Relaxed structures from a DFT study of interstitial C at the 90° Shockley partial in Si (Fd-3m)

They can include metastable forms and reference structures, such as a clean host or a free molecule. Learned potentials proposed many of the starting structures, and made any amorphous part.

The defect in the dipole's cell (CSi576, charge -1, net moment 1 μB), relaxed in r2SCAN:
577
Lattice="18.8602 -18.9094 0.0129 21.0645 18.9094 -0.0214 0 0 15.3992" pbc="T T T"
Si 19.636 -16.149 0.017
Si 21.825 -15.347 0.019
Si 15.062 -13.004 0.015
Si 21.737 -12.99 0.015
Si 17.284 -12.207 0.018
Si 23.922 -12.16 0.014
Si 10.548 -9.864 0.02
Si 17.26 -9.841 0.014
Si 23.901 -9.818 0.011
Si 19.486 -9.055 0.014
Si 19.521 -6.695 0.014
Si 26.135 -6.693 0.004
Si 8.259 -5.881 0.011
Si 15.072 -5.896 0.008
Si 21.748 -5.904 0.011
Si 28.346 -5.919 0.026
Si 28.399 -3.574 0.037
Si 15.172 -3.53 0.007
Si 21.859 -3.546 0.013
Si 3.676 -2.755 0.018
Si 17.447 -2.758 0.008
Si 24.092 -2.757 0.003
Si 17.745 -0.409 0.015
Si 1.079 0.398 0.023
Si 19.986 0.395 0
Si 20.265 2.746 0.01
Si 27.007 2.708 0.001
Si 33.999 2.69 0.012
Si 7.338 2.792 0.002
Si 13.745 2.893 0.018
Si 22.515 3.541 0.012
Si 36.209 3.537 0.005
Si 15.955 3.601 0.009
Si 29.353 5.84 0.035
Si 16.018 5.935 0.008
Si 22.621 5.901 0.008
Si 31.604 6.645 0.004
Si 18.228 6.709 0.004
Si 24.865 6.679 0.014
Si 24.893 9.047 0.006
Si 18.248 9.056 0.001
Si 13.849 9.823 0.019
Si 27.129 9.83 0.015
Si 20.456 9.851 -0.002
Si 13.824 12.156 0.044
Si 20.419 12.207 -0.009
Si 27.102 12.206 0.001
Si 22.628 12.997 -0.007
Si 22.532 15.356 -0.012
Si 30.596 -2.798 0.129
Si 3.344 -0.396 0.079
Si 7.627 0.429 0.072
Si 29.316 3.453 0.067
Si 13.349 0.611 0.265
Si 31.176 -0.594 0.831
Si 11.135 0.616 1.257
Si 33.379 -0.598 1.711
Si 11.721 -3.423 1.808
Si 10.578 2.868 1.761
Si 16.318 -16.148 1.937
Si 18.519 -15.347 1.943
Si 18.42 -12.99 1.939
Si 25.023 -12.959 1.924
Si 13.892 -12.257 1.939
Si 20.627 -12.199 1.938
Si 13.891 -9.864 1.931
Si 20.597 -9.843 1.935
Si 27.188 -9.818 1.908
Si 16.131 -9.063 1.941
Si 29.406 -9.094 1.926
Si 9.43 -9.037 1.946
Si 22.805 -9.042 1.937
Si 29.403 -6.774 1.932
Si 16.168 -6.687 1.944
Si 22.836 -6.692 1.935
Si 9.435 -6.633 1.932
Si 18.415 -5.909 1.94
Si 25.05 -5.909 1.928
Si 11.687 -5.822 1.871
Si 25.14 -3.557 1.934
Si 4.832 -3.531 1.946
Si 18.522 -3.545 1.945
Si 33.751 -2.9 1.927
Si 20.773 -2.753 1.936
Si 14.059 -2.701 1.911
Si 21.032 -0.399 1.934
Si 27.582 -0.423 1.923
Si 23.292 0.394 1.898
Si 37.685 0.399 1.878
Si 16.971 2.749 1.937
Si 23.616 2.743 1.934
Si 4.073 2.762 1.934
Si 32.722 3.378 1.932
Si 19.196 3.544 1.937
Si 25.908 3.506 1.941
Si 6.224 3.609 1.906
Si 12.712 3.729 1.923
Si 32.716 5.796 1.923
Si 19.3 5.899 1.929
Si 25.983 5.879 1.939
Si 12.736 6.036 1.929
Si 14.953 6.733 1.932
Si 21.524 6.697 1.931
Si 8.341 6.768 1.863
Si 28.264 9.04 1.944
Si 14.956 9.06 1.936
Si 21.556 9.058 1.926
Si 17.153 9.848 1.924
Si 23.78 9.849 1.928
Si 17.115 12.192 1.915
Si 23.754 12.214 1.922
Si 19.306 12.992 1.915
Si 25.977 13.012 1.925
Si 19.206 15.344 1.902
Si 21.392 16.146 1.908
Si 21.064 18.504 1.907
Si 31.594 -6.004 2.005
Si 27.353 -2.784 1.96
Si 7.056 -2.704 1.956
Si 14.531 -0.373 2.011
Si 4.475 0.415 2
Si 16.75 0.396 1.963
Si 30.369 2.65 2.045
Si 28.245 6.644 1.97
Si 31.569 -3.676 2.051
Si 6.788 -0.338 2.107
Si 29.77 0.351 2.381
Si 11.234 -0.341 3.466
Si 34.318 0.35 3.681
Si 9.467 3.683 3.697
Si 26.089 -9.07 3.84
Si 12.776 -9.031 3.849
Si 12.793 -6.631 3.827
Si 10.659 -2.647 3.756
Si 24.291 -0.403 3.848
Si 36.602 -0.412 3.782
Si 1.087 0.403 3.836
Si 26.512 0.366 3.826
Si 33.991 2.708 3.827
Si 13.686 2.782 3.829
Si 36.212 3.536 3.834
Si 9.45 6.007 3.765
Si 18.24 9.036 3.844
Si 20.447 9.838 3.85
Si 20.413 12.196 3.841
Si 27.143 12.261 3.849
Si 22.619 12.989 3.844
Si 22.517 15.346 3.834
Si 18.114 16.145 3.832
Si 19.643 -16.146 3.868
Si 21.829 -15.343 3.871
Si 15.065 -13.008 3.858
Si 21.732 -12.992 3.863
Si 17.288 -12.212 3.862
Si 23.924 -12.194 3.859
Si 10.547 -9.869 3.865
Si 23.89 -9.851 3.857
Si 17.263 -9.848 3.861
Si 19.488 -9.06 3.86
Si 19.523 -6.7 3.86
Si 26.093 -6.742 3.852
Si 28.308 -6.039 3.853
Si 15.055 -5.87 3.867
Si 21.747 -5.905 3.86
Si 8.321 -5.799 3.866
Si 28.326 -3.731 3.864
Si 34.826 -3.619 3.868
Si 15.13 -3.493 3.873
Si 21.85 -3.549 3.859
Si 8.309 -3.385 3.856
Si 3.653 -2.763 3.861
Si 24.076 -2.758 3.856
Si 17.424 -2.745 3.872
Si 3.324 -0.404 3.865
Si 17.717 -0.395 3.93
Si 13.433 0.425 3.905
Si 19.982 0.397 3.887
Si 20.27 2.748 3.863
Si 26.982 2.7 3.897
Si 7.293 2.893 3.858
Si 15.907 3.544 3.857
Si 22.52 3.544 3.857
Si 29.351 5.832 3.922
Si 15.999 5.893 3.852
Si 22.626 5.908 3.855
Si 31.606 6.636 3.857
Si 18.211 6.685 3.852
Si 24.871 6.694 3.856
Si 11.643 6.771 3.851
Si 11.64 9.09 3.856
Si 24.907 9.069 3.852
Si 13.86 9.809 3.866
Si 27.146 9.871 3.858
Si 13.846 12.131 3.885
Si 16.024 12.949 3.854
Si 30.463 -2.873 3.995
Si 29.318 3.434 3.989
Si 7.699 0.603 4.125
Si 29.878 -0.631 4.543
Si 9.904 0.607 5.126
Si 27.686 -0.616 5.578
Si 10.444 2.85 5.629
Si 11.711 -3.433 5.742
Si 33.45 -0.43 5.679
Si 37.709 0.399 5.709
Si 8.355 6.747 5.715
Si 21.107 18.512 5.746
Si 16.299 -16.153 5.786
Si 18.505 -15.356 5.792
Si 18.411 -12.997 5.791
Si 25.021 -12.945 5.798
Si 13.94 -12.205 5.784
Si 20.62 -12.208 5.79
Si 20.587 -9.852 5.789
Si 13.915 -9.83 5.772
Si 27.194 -9.83 5.76
Si 22.795 -9.06 5.782
Si 29.401 -9.068 5.791
Si 9.428 -9.043 5.791
Si 16.151 -9.047 5.784
Si 16.182 -6.68 5.781
Si 22.817 -6.714 5.786
Si 29.399 -6.747 5.797
Si 9.433 -6.643 5.787
Si 31.609 -6.019 5.817
Si 18.427 -5.906 5.785
Si 25.028 -5.945 5.779
Si 11.681 -5.83 5.766
Si 25.087 -3.61 5.786
Si 4.813 -3.547 5.781
Si 18.535 -3.547 5.786
Si 27.296 -2.903 5.774
Si 20.785 -2.751 5.788
Si 33.708 -2.799 5.763
Si 7.024 -2.706 5.772
Si 14.02 -2.695 5.822
Si 21.059 -0.401 5.801
Si 4.306 0.407 5.822
Si 23.293 0.404 5.79
Si 16.957 2.746 5.789
Si 4.074 2.772 5.784
Si 23.598 2.754 5.791
Si 19.191 3.538 5.786
Si 25.871 3.531 5.797
Si 32.86 3.509 5.786
Si 6.232 3.629 5.802
Si 12.657 3.582 5.756
Si 12.703 5.926 5.763
Si 19.296 5.898 5.781
Si 25.97 5.898 5.789
Si 32.784 5.883 5.776
Si 14.921 6.677 5.775
Si 21.524 6.69 5.782
Si 28.223 6.678 5.812
Si 14.947 9.011 5.778
Si 21.554 9.051 5.776
Si 28.254 9.06 5.789
Si 17.149 9.809 5.771
Si 23.778 9.84 5.778
Si 17.127 12.151 5.763
Si 23.747 12.205 5.77
Si 19.31 12.986 5.766
Si 25.968 12.999 5.772
Si 19.224 15.344 5.756
Si 21.408 16.149 5.763
Si 31.585 -3.697 5.85
Si 6.518 -0.372 5.884
Si 16.591 0.405 5.856
Si 30.636 2.684 5.884
Si 14.267 -0.334 5.952
Si 31.271 0.374 6.082
Si 9.81 -0.372 7.312
Si 10.407 -2.68 7.598
Si 26.754 0.333 7.583
Si 34.506 0.361 7.599
Si 9.462 3.674 7.589
Si 9.44 5.996 7.642
Si 19.635 -16.149 7.721
Si 21.823 -15.348 7.721
Si 15.069 -12.997 7.716
Si 21.735 -12.991 7.716
Si 17.29 -12.203 7.718
Si 23.92 -12.162 7.714
Si 10.549 -9.861 7.718
Si 17.262 -9.837 7.715
Si 23.898 -9.821 7.71
Si 12.785 -9.05 7.699
Si 19.488 -9.052 7.714
Si 26.106 -9.04 7.686
Si 12.816 -6.665 7.677
Si 19.522 -6.691 7.716
Si 26.129 -6.701 7.702
Si 8.258 -5.88 7.711
Si 15.072 -5.895 7.709
Si 21.75 -5.901 7.714
Si 28.343 -5.939 7.72
Si 28.388 -3.597 7.726
Si 34.822 -3.636 7.66
Si 8.183 -3.507 7.699
Si 15.172 -3.529 7.709
Si 21.858 -3.542 7.717
Si 3.676 -2.754 7.722
Si 17.448 -2.757 7.712
Si 24.093 -2.752 7.712
Si 17.747 -0.407 7.724
Si 24.441 -0.407 7.658
Si 36.719 -0.41 7.659
Si 1.072 0.397 7.739
Si 19.99 0.396 7.715
Si 20.265 2.746 7.715
Si 27.023 2.696 7.681
Si 34.014 2.701 7.712
Si 7.337 2.791 7.703
Si 13.744 2.893 7.719
Si 29.33 3.448 7.738
Si 22.516 3.541 7.721
Si 36.221 3.546 7.704
Si 15.954 3.602 7.71
Si 29.359 5.84 7.715
Si 16.017 5.936 7.709
Si 22.62 5.901 7.712
Si 31.609 6.648 7.699
Si 11.644 6.739 7.683
Si 18.227 6.709 7.706
Si 24.864 6.68 7.718
Si 24.892 9.048 7.708
Si 11.642 9.062 7.69
Si 18.248 9.055 7.704
Si 13.862 9.786 7.699
Si 27.127 9.833 7.719
Si 20.455 9.851 7.701
Si 13.849 12.106 7.708
Si 20.42 12.207 7.696
Si 27.1 12.208 7.703
Si 16.027 12.935 7.675
Si 22.628 12.999 7.697
Si 22.533 15.357 7.694
Si 18.113 16.134 7.674
Si 30.608 -2.89 7.803
Si 3.34 -0.396 7.786
Si 7.624 0.428 7.772
Si 13.347 0.611 7.966
Si 31.16 -0.636 8.201
Si 11.133 0.616 8.957
Si 33.305 -0.616 9.346
Si 11.72 -3.423 9.508
Si 10.577 2.867 9.462
Si 16.312 -16.149 9.645
Si 18.515 -15.347 9.646
Si 18.418 -12.99 9.641
Si 25.022 -12.96 9.625
Si 13.895 -12.253 9.639
Si 20.627 -12.198 9.639
Si 13.894 -9.861 9.632
Si 20.599 -9.841 9.636
Si 27.185 -9.823 9.608
Si 16.133 -9.061 9.642
Si 29.399 -9.094 9.628
Si 9.431 -9.039 9.645
Si 22.808 -9.04 9.637
Si 29.397 -6.774 9.637
Si 16.17 -6.685 9.644
Si 22.842 -6.689 9.637
Si 9.435 -6.635 9.631
Si 18.418 -5.906 9.642
Si 25.058 -5.904 9.629
Si 11.687 -5.822 9.571
Si 25.158 -3.551 9.635
Si 18.527 -3.542 9.647
Si 33.761 -2.904 9.596
Si 20.781 -2.751 9.642
Si 14.058 -2.701 9.611
Si 21.068 -0.399 9.636
Si 27.629 -0.42 9.614
Si 23.349 0.384 9.606
Si 37.674 0.396 9.628
Si 23.633 2.737 9.634
Si 4.071 2.761 9.636
Si 16.969 2.753 9.64
Si 32.733 3.392 9.627
Si 19.196 3.545 9.64
Si 25.927 3.488 9.638
Si 6.223 3.607 9.607
Si 12.711 3.729 9.623
Si 32.721 5.805 9.62
Si 19.299 5.9 9.632
Si 25.992 5.865 9.631
Si 12.734 6.037 9.631
Si 14.951 6.734 9.635
Si 21.523 6.697 9.634
Si 8.34 6.765 9.563
Si 28.267 9.028 9.64
Si 14.955 9.061 9.64
Si 21.555 9.058 9.629
Si 17.152 9.848 9.627
Si 23.78 9.848 9.63
Si 17.113 12.191 9.622
Si 23.753 12.213 9.625
Si 19.304 12.992 9.62
Si 25.977 13.011 9.628
Si 19.202 15.344 9.612
Si 21.388 16.146 9.616
Si 21.057 18.503 9.632
Si 31.62 -6.101 9.661
Si 31.634 -3.806 9.669
Si 4.831 -3.532 9.65
Si 27.377 -2.778 9.655
Si 7.055 -2.704 9.658
Si 14.53 -0.373 9.712
Si 4.474 0.415 9.704
Si 16.748 0.399 9.667
Si 30.389 2.666 9.709
Si 28.255 6.628 9.665
Si 6.788 -0.338 9.809
Si 29.842 0.359 9.771
Si 11.234 -0.341 11.165
Si 34.157 0.314 11.4
Si 9.467 3.684 11.397
Si 26.096 -9.057 11.54
Si 12.777 -9.029 11.549
Si 12.794 -6.63 11.526
Si 10.659 -2.648 11.456
Si 36.507 -0.414 11.5
Si 1.09 0.404 11.547
Si 33.957 2.693 11.534
Si 13.686 2.782 11.529
Si 36.187 3.52 11.537
Si 9.449 6.008 11.465
Si 18.236 9.039 11.549
Si 24.911 9.06 11.549
Si 20.409 12.197 11.546
Si 27.145 12.253 11.548
Si 22.616 12.988 11.546
Si 22.513 15.344 11.54
Si 18.092 16.154 11.533
Si 19.641 -16.145 11.571
Si 21.828 -15.341 11.572
Si 15.054 -13.019 11.561
Si 21.733 -12.989 11.564
Si 17.28 -12.218 11.563
Si 23.926 -12.189 11.559
Si 10.549 -9.869 11.564
Si 17.261 -9.851 11.561
Si 23.896 -9.844 11.558
Si 19.487 -9.062 11.561
Si 19.527 -6.701 11.56
Si 26.11 -6.725 11.553
Si 28.32 -5.988 11.558
Si 15.056 -5.869 11.566
Si 21.753 -5.903 11.561
Si 8.322 -5.802 11.565
Si 28.375 -3.665 11.573
Si 34.802 -3.605 11.568
Si 15.131 -3.493 11.572
Si 21.868 -3.548 11.561
Si 8.31 -3.387 11.555
Si 30.594 -2.989 11.575
Si 3.65 -2.764 11.564
Si 24.099 -2.759 11.562
Si 17.425 -2.744 11.571
Si 3.325 -0.404 11.571
Si 17.725 -0.395 11.626
Si 24.372 -0.41 11.556
Si 13.431 0.425 11.604
Si 19.997 0.395 11.582
Si 26.621 0.357 11.575
Si 20.277 2.747 11.561
Si 27.011 2.698 11.596
Si 7.293 2.893 11.558
Si 22.529 3.538 11.555
Si 15.904 3.551 11.56
Si 29.366 5.809 11.615
Si 15.995 5.902 11.559
Si 22.632 5.903 11.553
Si 31.61 6.638 11.556
Si 18.209 6.688 11.554
Si 24.879 6.684 11.551
Si 11.642 6.773 11.552
Si 11.637 9.093 11.558
Si 13.857 9.812 11.574
Si 20.444 9.84 11.552
Si 27.151 9.861 11.557
Si 13.838 12.134 11.6
Si 16.013 12.96 11.555
Si 30.459 -0.703 11.726
Si 29.34 3.407 11.69
Si 7.703 0.604 11.824
Si 9.906 0.608 12.826
C 29.547 -0.373 13.252
Si 10.445 2.851 13.329
Si 11.711 -3.434 13.441
Si 27.765 -0.535 13.427
Si 33.152 -0.454 13.377
Si 37.675 0.391 13.399
Si 8.355 6.75 13.415
Si 21.086 18.511 13.443
Si 16.287 -16.159 13.485
Si 18.497 -15.359 13.492
Si 18.408 -13 13.491
Si 25.022 -12.943 13.497
Si 13.936 -12.202 13.485
Si 20.617 -12.209 13.49
Si 20.588 -9.853 13.488
Si 13.917 -9.828 13.472
Si 27.194 -9.827 13.46
Si 22.796 -9.058 13.482
Si 29.396 -9.06 13.491
Si 9.429 -9.047 13.491
Si 16.151 -9.046 13.484
Si 16.184 -6.679 13.48
Si 22.826 -6.711 13.486
Si 29.391 -6.737 13.5
Si 9.434 -6.646 13.487
Si 31.594 -6 13.535
Si 18.429 -5.905 13.483
Si 25.036 -5.935 13.48
Si 11.681 -5.831 13.465
Si 25.128 -3.6 13.485
Si 4.816 -3.55 13.479
Si 18.54 -3.547 13.482
Si 20.79 -2.752 13.483
Si 27.33 -2.837 13.493
Si 33.68 -2.782 13.468
Si 7.025 -2.707 13.471
Si 14.02 -2.696 13.521
Si 21.075 -0.402 13.493
Si 4.315 0.409 13.52
Si 16.591 0.405 13.55
Si 23.316 0.398 13.478
Si 16.957 2.746 13.486
Si 23.609 2.749 13.488
Si 4.076 2.773 13.483
Si 19.193 3.537 13.481
Si 25.882 3.526 13.493
Si 32.852 3.521 13.496
Si 6.233 3.631 13.501
Si 12.658 3.583 13.456
Si 12.703 5.928 13.462
Si 19.298 5.897 13.478
Si 25.975 5.892 13.487
Si 32.782 5.888 13.478
Si 14.917 6.691 13.484
Si 21.526 6.688 13.477
Si 28.233 6.66 13.508
Si 14.937 9.03 13.494
Si 21.555 9.049 13.474
Si 28.259 9.047 13.487
Si 17.143 9.818 13.473
Si 23.781 9.835 13.474
Si 17.115 12.161 13.465
Si 23.749 12.201 13.467
Si 19.3 12.991 13.467
Si 25.97 12.996 13.47
Si 19.204 15.349 13.458
Si 21.394 16.149 13.463
Si 31.569 -3.678 13.573
Si 6.524 -0.373 13.583
Si 14.267 -0.335 13.649
Si 30.632 2.703 13.624
Si 30.945 0.387 14.094
Si 9.812 -0.372 15.011
Si 34.412 0.341 15.238
Si 10.408 -2.68 15.298
Si 36.654 -0.408 15.331
Si 26.684 0.356 15.324
Si 9.464 3.676 15.288
Si 9.441 5.999 15.341
Si 12.784 -9.051 15.399
Si 26.108 -9.033 15.387
Si 12.815 -6.666 15.377
Si 34.795 -3.622 15.369
Si 8.184 -3.508 15.398
Si 24.405 -0.409 15.381
Si 11.645 6.742 15.381
Si 11.642 9.065 15.387
Si 16.013 12.949 15.378
Si 18.091 16.142 15.377
